Relaxed structures: amorphous Ge24S50Te26

A learned potential made each cell by melting and quenching, and DFT then relaxed it at 0 K.

A cell of the glass, with its volume free (Ge24S50Te26), relaxed in r2SCAN+rVV10:
100
Lattice="14.5073 0 0 0 14.5073 0 0 0 14.5073" pbc="T T T"
Te 3.478 1.914 0.036
S 6.384 7.013 0.235
Ge 5.768 9.133 0.606
Ge 9.306 9.178 0.562
S 3.097 5.67 0.673
S 2.872 12.37 0.661
Te 7.114 14.134 0.75
Te 10.019 2.407 0.923
S 11.096 10.504 0.852
Te 12.194 0.714 1.005
S 7.535 10.422 1.141
Ge 2.456 10.311 1.371
Ge 5.103 5.843 1.655
Ge 11.037 6.214 1.705
S 13.066 7.196 1.662
Te 6.262 3.526 1.972
S 9.357 7.617 2.169
S 4.301 9.388 2.268
Te 5.28 13.32 2.787
Te 0.225 4.289 2.929
Te 8.523 0.873 2.994
S 1.218 10.52 3.205
Te 10.643 4.389 3.53
Te 14.455 14.262 3.531
Te 1.547 2.067 3.72
S 5.183 6.764 3.688
Te 11.194 0.083 3.899
S 4.892 3.075 3.906
Te 1.664 8.254 4.126
Te 8.702 10.874 4.327
Te 12.069 9.245 4.637
Te 7.241 13.298 4.741
Te 12.953 5.194 4.848
Ge 5.005 4.999 5.042
S 12.34 11.442 5.639
Te 1.298 13.206 5.7
S 3.007 5.131 6.039
S 9.959 14.156 6.049
Te 14.251 8.346 6.073
Ge 10.217 11.941 6.127
S 6.907 5.193 6.215
S 4.971 7.957 6.859
S 0.038 2.24 7.043
S 8.437 8.574 7.041
S 10.21 5.763 7.213
Te 4.819 14.22 7.2
S 3.75 1.863 7.259
S 11.073 2.486 7.317
Ge 0.222 0.088 7.592
S 6.119 11.273 7.698
Ge 3.637 6.406 7.773
S 2.548 10.571 7.958
S 12.7 13.701 8.049
Ge 4.597 9.712 8.166
S 9.738 11.704 8.331
Ge 6.621 4.786 8.401
Ge 8.055 10.301 8.374
S 7.368 2.679 8.52
Ge 11.184 4.298 8.585
Ge 9.196 7.172 8.598
S 1.707 7.035 8.674
Ge 11.647 0.978 8.877
S 13.257 5.079 8.874
Ge 14.227 3.082 9.092
S 4.562 4.963 9.223
Ge 2.774 1.63 9.263
S 1.481 14.326 9.423
Ge 2.246 9.042 9.588
S 9.702 0.377 9.796
S 7.517 6.311 9.76
S 1.722 3.499 9.94
S 10.741 8.021 9.951
Te 5.403 13.839 10.005
Ge 8.784 2.405 10.211
S 4.381 8.898 10.236
S 12.983 1.825 10.455
S 7.605 9.908 10.517
S 10.215 4.079 10.582
S 4.438 1.418 10.721
S 0.483 9.168 10.913
Ge 9.593 9.346 11.362
S 2.568 11.877 11.74
S 10.739 11.198 11.784
S 7.711 2.019 12.135
S 12.616 8.389 12.589
Ge 1.051 10.509 12.645
Te 0.339 5.475 12.761
S 5.61 13.394 13.003
Te 1.221 1.212 13.142
S 9.016 8.104 13.132
Te 9.514 0.759 13.18
S 4.908 9.746 13.186
Te 3.968 4.323 13.364
Ge 12.1 10.392 13.38
S 13.843 11.794 13.37
Ge 4.141 11.859 13.35
Te 13.878 3.024 13.988
Ge 12.967 6.658 13.982
S 11.087 5.415 14.114
S 1.577 9.027 14.254

A cell of the glass, with its volume free (Ge24S50Te26), relaxed in r2SCAN+rVV10:
100
Lattice="14.6189 0 0 0 14.6189 0 0 0 14.6189" pbc="T T T"
Te 12.168 13.528 -0.001
Ge 2.53 6.818 0.234
S 7.359 6.288 0.275
Te 6.475 11.606 0.41
Te 13.163 6.752 0.69
S 14.443 14.276 0.764
S 5.918 13.88 0.908
S 4.159 8.148 1.098
Ge 10.911 3.942 1.341
Te 1.145 5.195 1.702
S 8.726 3.738 1.791
S 3.392 3.965 2.04
Te 1.614 10.934 1.961
S 12.008 2.204 2.24
Te 13.09 8.971 2.345
S 9.252 0.039 2.408
S 11.66 5.785 2.382
Te 10.295 8.88 2.384
S 3.445 0.473 2.675
Te 10.195 11.592 2.697
Ge 7.066 14.25 2.78
Ge 8.684 2.06 3.222
S 3.522 11.692 3.257
S 0.514 2.379 3.509
Ge 2.749 2.436 3.464
S 6.54 1.645 3.613
S 6.655 12.626 4.248
Ge 2.809 13.601 4.208
S 0.601 13.407 4.372
Ge 11.788 2.501 4.46
Te 1.118 7.63 4.764
Ge 8.66 11.829 4.814
Ge 0.064 0.827 5.056
S 12.497 0.543 5.222
S 9.685 2.53 5.163
S 3.73 2.947 5.382
S 13.031 4.119 5.39
S 9.935 6.279 5.375
Te 0.858 10.198 5.616
S 4.661 6.582 5.876
S 8.114 9.987 6.008
S 9.742 13.371 6.078
S 3.716 13.953 6.242
S 4.441 10.591 6.271
S 11.388 9.901 6.442
Ge 11.624 5.405 6.535
S 7.038 3.996 6.611
Ge 2.632 6.794 6.731
Ge 2.965 1.384 6.753
Ge 8.725 5.394 7.038
S 0.761 1.374 7.096
S 13.172 6.86 7.244
Ge 13.447 10.368 7.216
Ge 6.446 10.793 7.274
Ge 10.977 11.961 7.264
S 1.668 4.907 7.439
Ge 5.842 5.674 7.527
S 13.119 12.585 7.456
S 6.622 12.952 7.811
S 7.566 6.984 8.056
S 10.426 4.465 8.178
Ge 3.856 9.915 8.305
S 2.476 8.168 8.504
S 3.833 1.972 8.718
Ge 3.031 4.069 9.011
Te 8.835 1.088 9.124
Ge 12.433 7.773 9.134
S 5.934 9.56 9.083
S 10.265 8.222 9.24
S 13.723 9.566 9.317
S 9.995 11.721 9.269
Ge 8.288 13.165 9.3
S 4.808 5.347 9.462
S 2.746 11.452 9.529
Te 11.966 0.151 10.144
Te 12.562 2.83 10.502
S 1.831 4.246 10.882
S 12.562 6.495 10.987
Te 14.286 13.486 11.055
Ge 10.403 7.091 11.165
S 8.712 5.662 11.434
Te 7.004 12.377 11.409
Te 1.176 1.959 11.518
Te 1.694 8.169 11.592
Te 3.267 10.475 11.654
Te 8.679 1.466 11.852
Te 6.107 2.145 12.265
Te 4.638 14.379 12.37
S 6.275 8.368 12.517
Te 12.869 11.78 12.716
Ge 8.118 7.171 12.989
S 10.027 8.321 13
Te 13.414 3.034 13.092
S 3.877 5.67 13.48
Te 2.861 1.525 13.617
Te 8.733 12.034 13.583
S 11.128 4.113 13.8
S 0.965 8.153 13.886
Ge 5.412 7.13 14.182
Te 1.456 12.775 14.572

A cell of the glass, with its volume free (Ge24S50Te26), relaxed in r2SCAN+rVV10:
100
Lattice="14.5064 0 0 0 14.5064 0 0 0 14.5064" pbc="T T T"
S 4.261 4.234 0.227
Te 2.262 10.11 0.972
S 7.011 13.754 0.994
Te 10.954 0.222 1.352
Te 7.371 6.434 1.439
Te 0.511 1.958 1.524
Te 1.451 13.921 1.526
Te 10.92 4.366 1.585
Te 1.01 5.808 1.582
Te 14.097 10.207 1.914
Ge 6.121 11.856 1.875
Te 10.943 9.959 2.41
S 7.256 10.08 2.62
S 5.613 7.067 2.915
Te 3.922 1.703 2.973
Te 9.839 2.217 2.98
Te 9.628 6.265 3.083
S 4.455 12.49 3.214
Te 3.485 10.289 3.395
S 10.092 11.995 3.447
Te 6.247 3.052 3.609
Te 2.091 6.978 3.786
Te 0.75 12.975 4.13
Ge 5.319 5.348 4.344
Ge 8.442 10.791 4.37
Te 13.479 0.282 4.887
S 3.147 5.134 4.897
Ge 11.375 9.32 4.917
S 12.657 7.485 4.952
Te 11.71 3.42 5.296
S 9.684 0.046 5.438
Te 3.08 1.088 5.545
S 9.219 9.014 5.522
S 7.039 11.918 5.654
Te 0.748 2.38 5.78
S 12.078 11.214 5.899
S 6.542 6.007 6.162
S 0.789 9.983 6.19
S 3.801 8.535 6.352
Ge 10.189 1.877 6.684
Ge 8.102 13.568 6.678
S 6.246 0.242 6.895
S 8.466 3.254 6.889
Ge 13.174 6.955 7.104
S 0.859 6.524 7.438
Ge 13.466 10.357 7.403
Ge 5.272 7.263 7.474
Ge 1.861 8.515 7.469
S 5.097 3.187 7.942
Te 12.329 4.648 7.869
Ge 6.969 2.033 7.975
S 6.871 8.695 8.128
S 12.496 8.624 8.425
S 4.599 11.652 8.52
S 11.18 1.249 8.589
S 1.138 12.677 8.585
S 8.942 12.834 8.607
S 4.126 6.287 9.125
S 13.847 11.854 9.054
Ge 2.638 11.253 9.525
Ge 9.467 0.255 9.619
Te 1.538 1.939 9.602
S 1.95 9.124 9.606
Ge 5.448 4.556 9.651
Te 5.98 10.136 9.795
S 3.411 0.394 9.905
S 7.69 1.555 10.034
S 7.516 5.409 10.015
S 13.098 6.226 10.712
S 9.674 10.653 11.027
S 4.624 3.431 11.35
S 10.648 3.509 11.473
S 10.209 14.243 11.646
S 2.909 11.576 11.739
S 6.771 13.024 11.7
Ge 8.697 4.585 11.768
Ge 2.806 13.814 11.799
Ge 11.557 5.45 12.141
Ge 8.884 12.478 12.098
Te 1.157 2.244 12.34
S 1.817 5.426 12.27
S 9.619 6.536 12.407
Te 5.75 7.072 12.426
S 0.752 14.343 12.442
Ge 14.391 6.52 12.515
S 12.939 11.493 12.792
S 0.586 8.594 12.877
Ge 10.899 10.606 12.893
Ge 5.619 4.545 13.01
S 7.584 3.506 13.35
S 4.15 0.047 13.482
Ge 5.808 13.098 13.718
S 11.443 8.639 13.783
S 12.927 5.572 13.942
Ge 13.452 9.651 13.984
S 4.113 7.769 14.105
S 9.488 11.836 14.148
Ge 2.854 5.929 14.262
Te 12.7 1.702 14.441
S 5.367 11.028 14.427

A cell of the glass, with its volume free (Ge24S50Te26), relaxed in r2SCAN+rVV10:
100
Lattice="14.6411 0 0 0 14.6411 0 0 0 14.6411" pbc="T T T"
Te 13.654 2.809 0.199
S 5.383 5.838 0.185
Te 7.351 1.529 0.488
Te 1.554 3.738 0.66
Ge 5.738 7.923 0.953
Te 9.539 4.926 1.22
Te 6.033 11.773 1.154
S 7.911 8.208 1.414
S 0.926 5.912 1.506
S 13.641 8.85 1.545
S 2.142 10.516 1.454
Te 4.898 0.904 1.601
S 10.355 10.806 1.788
S 13.587 12.481 1.761
Te 7.112 4.278 2.288
Ge 12.503 10.611 2.313
Ge 4.172 10.543 2.523
Te 11.032 1.147 2.584
Ge 0.93 11.985 2.649
S 4.573 8.323 2.771
Te 13.739 1.486 2.878
S 2.254 13.772 2.875
Te 7.541 12.796 3.179
Ge 1.313 5.807 3.689
Ge 13.591 8.218 3.681
S 3.398 5.075 3.806
S 12.273 6.428 3.815
Te 5.792 0.13 4.047
S 8.098 3.298 4.31
S 1.016 7.885 4.467
S 12.516 10.023 4.475
S 4.299 11.146 4.673
Te 10.68 14.273 4.747
S 0.79 11.477 4.82
Ge 2.696 12.698 4.813
S 0.284 4.251 4.958
Te 13.544 0.164 5.459
Ge 13.086 5.342 5.574
Te 1.544 1.321 5.721
Ge 4.048 5.085 5.939
S 6.043 6.131 5.9
Ge 6.841 4.041 5.965
S 9.356 6.899 5.984
S 11.55 3.785 6.079
S 4.868 3.021 6.347
S 2.806 14.084 6.545
S 7.523 0.295 7.007
Ge 9.947 5.028 7.045
S 9.631 12.146 6.965
S 13.644 6.68 7.266
S 2.891 6.284 7.434
S 8.301 3.628 7.623
S 5.093 12.141 7.614
S 11.637 9.306 7.668
Ge 9.964 7.851 7.936
Te 13.863 12.528 8.044
Ge 0.817 5.715 8.179
Ge 9.018 13.861 8.275
Ge 6.116 13.888 8.413
S 0.667 3.539 8.623
Ge 10.159 10.715 8.574
S 10.753 0.454 8.911
S 10.509 5.964 8.994
S 8.541 9.212 8.979
S 4.732 0.84 9.155
Te 13.112 3.466 9.577
Te 3.552 11.679 9.641
Te 14.22 10.412 9.733
Ge 12.073 13.413 9.678
Te 6.352 5.008 9.82
S 7.655 13.205 9.908
S 0.949 6.964 10.054
S 1.484 0.447 10.306
S 10.72 11.762 10.442
Ge 3.513 14.145 10.44
S 11.888 7.871 10.971
Te 7.21 2.727 11.081
S 4.643 5.999 11.253
Ge 13.756 6.639 11.304
Te 9.757 3.645 11.613
S 12.852 14.246 11.626
S 13.455 4.46 11.746
Te 1.326 11.373 11.745
Ge 0.398 13.86 11.821
S 7.996 6.924 12.407
S 4.504 14.449 12.444
Ge 5.814 6.918 12.877
Ge 12.278 8.574 13.062
S 8.808 10.305 13.11
S 14.296 7.606 13.249
Te 7.959 14.059 13.339
S 12.469 10.77 13.415
S 5.194 8.949 13.669
Te 3.228 12.991 13.904
S 10.275 13.53 13.899
Ge 8.82 8.256 14.01
Te 1.057 0.087 14.205
Te 10.199 2.821 14.169
Ge 10.436 11.325 14.237
S 10.895 7.551 14.483

A cell of the glass, with its volume free (Ge24S50Te26), relaxed in r2SCAN+rVV10:
100
Lattice="14.5962 0 0 0 14.5962 0 0 0 14.5962" pbc="T T T"
Ge 10.209 1.429 0.069
S 3.132 9.801 0.054
S 8.431 10.823 0.402
Te 5.903 1.338 0.628
Te 3.299 3.708 1.137
S 9.559 14.127 1.09
Te 14.133 2.457 1.198
S 6.323 8.066 1.474
Ge 11.675 8.457 1.609
S 11.856 10.687 1.649
Ge 4.244 8.874 1.774
Te 5.48 13.495 1.924
Te 10.812 2.955 2.074
Ge 9.704 10.477 2.22
Te 7.121 4.886 2.345
S 2.826 7.395 2.635
S 13.281 7.364 2.663
S 9.695 8.29 2.672
S 0.638 10.355 2.8
Te 8.257 2.43 2.967
Te 1.181 3.605 2.998
S 4.499 10.682 3.061
S 1.521 14.005 3.063
S 12.921 13.218 3.607
Te 4.915 4.023 3.687
S 9.133 11.844 3.872
Ge 0.374 12.267 3.926
Te 3.764 14.186 3.932
Ge 14.087 8.898 4.109
Te 3.973 6.784 4.729
S 7.132 8.669 4.743
Ge 5.274 9.914 5.035
S 12.406 10.063 5.04
Ge 8.138 10.547 5.407
S 10.922 4.384 5.455
S 10.691 0.736 5.586
Ge 12.619 14.174 5.582
S 14.246 1.129 5.732
Te 0.485 7.225 5.915
S 6.3 11.657 6.032
S 7.541 3.413 6.11
S 3.61 8.981 6.092
S 0.9 11.834 6.05
S 4.121 2.532 6.609
Ge 11.391 2.552 6.682
Ge 13.481 11.06 6.715
Ge 9.279 4.515 6.99
S 9.674 10.286 7.008
S 8.837 6.683 7.175
S 13.486 2.115 7.369
S 12.323 12.851 7.355
Te 12.931 7.598 7.531
Ge 5.86 3.627 7.561
Te 5.119 6.119 7.759
S 4.468 13.75 7.787
Te 1.218 4.275 8.067
Ge 4.256 1.279 8.441
S 10.253 3.195 8.517
S 13.628 9.697 8.504
Ge 8.468 10.61 8.849
S 6.93 8.996 9.039
S 7.522 12.635 9.015
Ge 8.27 7.219 9.273
S 1.516 11.895 9.29
S 6.022 2.299 9.372
Ge 3.171 13.363 9.54
Te 3.129 5.65 9.554
S 2.593 0.914 9.913
Te 14.426 3.616 10.345
S 10.333 14.566 10.392
S 7.298 5.593 10.459
S 10.06 7.513 10.582
S 9.905 10.807 10.553
Ge 8.967 12.829 10.701
S 13.674 13.969 10.895
S 2.674 8.935 11.121
Ge 2.324 11.131 11.231
S 4.217 12.322 11.236
Te 13.584 6.029 11.292
Ge 9.052 5.94 11.847
Ge 11.772 14.109 12.034
Te 10.676 4.012 12.269
Te 4.214 3.402 12.452
S 6.145 9.399 12.606
S 7.81 13.153 12.582
Te 0.751 13.949 12.617
Te 4.581 0.747 12.859
Ge 4.01 8.756 12.885
Te 8.469 2.427 13.028
S 0.977 11.583 12.953
S 11.366 12.189 13.108
S 4.442 6.607 13.328
Te 13.609 8.772 13.44
S 12.13 1.178 13.489
Te 0.494 6.457 13.609
Te 1.526 2.91 13.688
S 8.344 6.52 13.901
Ge 6.408 7.583 13.881
S 11.496 7.812 14.081
Ge 9.372 12.607 14.072

A cell of the glass, with its volume free (Ge24S50Te26), relaxed in r2SCAN+rVV10:
100
Lattice="14.5474 0 0 0 14.5474 0 0 0 14.5474" pbc="T T T"
S 7.476 0.396 0.042
Ge 5.314 10.274 0.039
Ge 10.703 7.101 0.056
S 1.171 3.065 0.214
S 9.299 8.833 0.363
S 1.813 8.177 0.455
Ge 8.062 12.838 0.521
Te 13.901 5.319 0.655
S 12.186 11.004 0.715
S 9.507 5.34 0.768
S 4.084 5.27 0.999
S 12.645 7.49 0.997
S 5.449 8.362 1.19
S 6.41 11.628 1.449
Ge 3.479 7.331 1.617
Te 14.195 1.208 1.709
Ge 2.615 3.692 1.716
Ge 10.972 14.35 1.722
Ge 7.984 1.371 2.018
S 10.154 1.848 2.099
S 7.101 3.41 2.139
S 3.887 1.924 2.254
S 9.41 12.793 2.307
Te 1.473 10.861 2.57
Te 12.616 4.022 2.725
S 12.734 14.059 2.992
Te 3.074 13.074 3.335
Ge 5.399 2.935 3.532
Te 9.06 6.939 3.505
S 1.576 4.2 3.627
S 2.956 7.632 3.787
Te 7.153 14.426 3.963
Te 14.142 10.536 4.433
S 5.159 4.901 4.619
Ge 3.036 5.533 4.587
Te 13.153 6.004 4.624
Te 9.201 4.553 4.97
Te 1.263 14.23 4.952
Te 10.257 8.751 5.098
S 6.095 1.681 5.207
S 7.045 11.306 5.25
S 6.63 7.679 5.844
S 10.243 12.662 5.923
Ge 7.994 9.429 6.14
Te 0.821 8.988 6.38
Te 11.411 5.034 6.49
S 1.977 5.715 6.594
Ge 8.269 12.201 6.891
Te 4.687 8.262 7.119
Te 2.737 14.252 7.333
Te 4.145 11.967 7.405
S 10.439 1.461 7.597
S 13.311 13.776 7.641
Te 14.242 2.922 7.669
Ge 11.507 12.455 7.738
S 4.01 3.115 7.756
S 7.399 14.031 7.828
S 12.19 10.362 7.875
S 8.341 10.354 8.171
Ge 3.324 5.154 8.273
Ge 12.5 1.155 8.457
Te 0.078 10.594 8.553
S 7.286 3.409 8.76
Ge 9.248 0.122 8.941
S 4.766 6.727 8.971
Ge 5.347 2.611 9.48
Te 14.347 7.931 9.613
S 10.304 12.831 9.579
Te 3.087 10.611 9.658
S 4.937 0.432 9.829
S 10.526 4.078 9.951
Ge 0.699 3.252 10.054
S 1.967 5.101 10.058
Ge 8.596 3.094 10.543
S 12.463 0.92 10.68
S 2.398 12.54 10.926
S 8.707 0.918 10.959
S 1.424 1.372 11.087
Ge 11.949 2.994 11.311
Ge 3.631 1.317 11.443
S 13.772 4.251 11.421
S 4.646 3.316 11.49
Te 11.354 9.792 11.57
Te 13.162 11.884 11.564
S 6.013 12.041 11.986
Te 14.162 8.075 12.275
S 7.793 4.108 12.351
S 10.802 6.476 12.431
S 6.094 10.049 12.49
Ge 3.914 12.6 12.592
Te 2.049 6.828 12.958
Ge 9.773 4.657 13.219
S 9.002 11.971 13.247
S 3.939 0.169 13.339
S 11.075 2.846 13.329
Ge 10.475 10.439 13.944
Ge 12.924 12.722 14.024
S 11.368 14.316 14.067
S 3.277 11.171 14.188
Te 0.643 13.762 14.482
